Relaxed point defects in CdSnCu2Se2S2 (Fmm2)

Each is one defect in a periodic cell, named by the atoms that it adds and removes. Nearby atoms may have rearranged, and its site needn't be the most stable one. Unless it was free, the lattice is the bulk crystal's, which may come from another functional.

One Cu vacancy (Cd8Cu15S16Se16Sn8), relaxed in r2SCAN:
63
Lattice="-8.0776 8.0727 0 -8.0776 -8.0727 0 0 -24.2181 11.193" pbc="T T T"
Cd -4.113 -4.042 0.022
Cd -16.081 0.006 0.022
Sn -4.029 -0.013 0.029
Sn -8.087 4.049 0.029
Sn -8.045 -4.025 0.075
Sn -12.149 -0.012 0.075
Se -10.122 -8.067 1.634
Se -14.175 -4.024 1.639
Se -10.08 -4.042 1.64
Se -1.994 -4.042 1.634
Se -10.114 0.005 1.64
Se -6.019 -0.012 1.639
Se -5.997 -7.964 1.695
Se -6.119 -4.145 1.695
Cu -6.061 -10.024 2.943
Cu -6.055 -2.085 2.943
Cu -10.097 -10.091 2.996
Cu -14.136 -6.055 2.984
Cu -10.127 -6.057 3.035
Cu -1.99 -6.052 3.035
Cu -10.097 -2.018 3.004
S -8.051 -14.222 4.117
S -12.119 -10.17 4.107
S -4.05 -10.16 4.099
S -8.075 -10.012 4.107
S -8.122 -6.186 4.087
S -12.143 -5.96 4.117
S -3.995 -5.923 4.087
S -8.066 -1.949 4.099
Cd -4.057 -8.001 5.515
Cd -8.059 -4.108 5.515
Sn -8.085 -16.168 5.635
Sn -12.086 -12.129 5.615
Cd -8.075 -12.108 5.57
Sn -4.031 -12.087 5.635
Cd -12.119 -8.074 5.57
Sn -8.108 -8.053 5.615
Se -10.105 -20.18 7.228
Se -6.017 -20.174 7.216
Se -14.177 -16.153 7.216
Se -10.089 -16.148 7.228
Se -6.094 -16.139 7.246
Se -6.022 -12.115 7.246
Se -2.002 -16.155 7.253
Se -10.115 -12.1 7.253
Cu -10.103 -22.196 8.598
Cu -6.058 -22.2 8.569
Cu -14.138 -18.162 8.597
Cu -10.097 -18.164 8.593
Cu -6.056 -18.165 8.597
Cu -2.019 -18.164 8.619
Cu -10.091 -14.131 8.598
Cu -6.058 -14.127 8.631
S -8.075 -26.321 9.713
S -12.11 -22.294 9.725
S -4.044 -22.294 9.693
S -8.073 -22.106 9.693
S -8.078 -18.229 9.706
S -12.116 -18.099 9.706
S -4.041 -18.079 9.713
S -8.084 -14.033 9.725
Cd -8.073 -24.211 11.161
Cd -4.043 -20.189 11.161
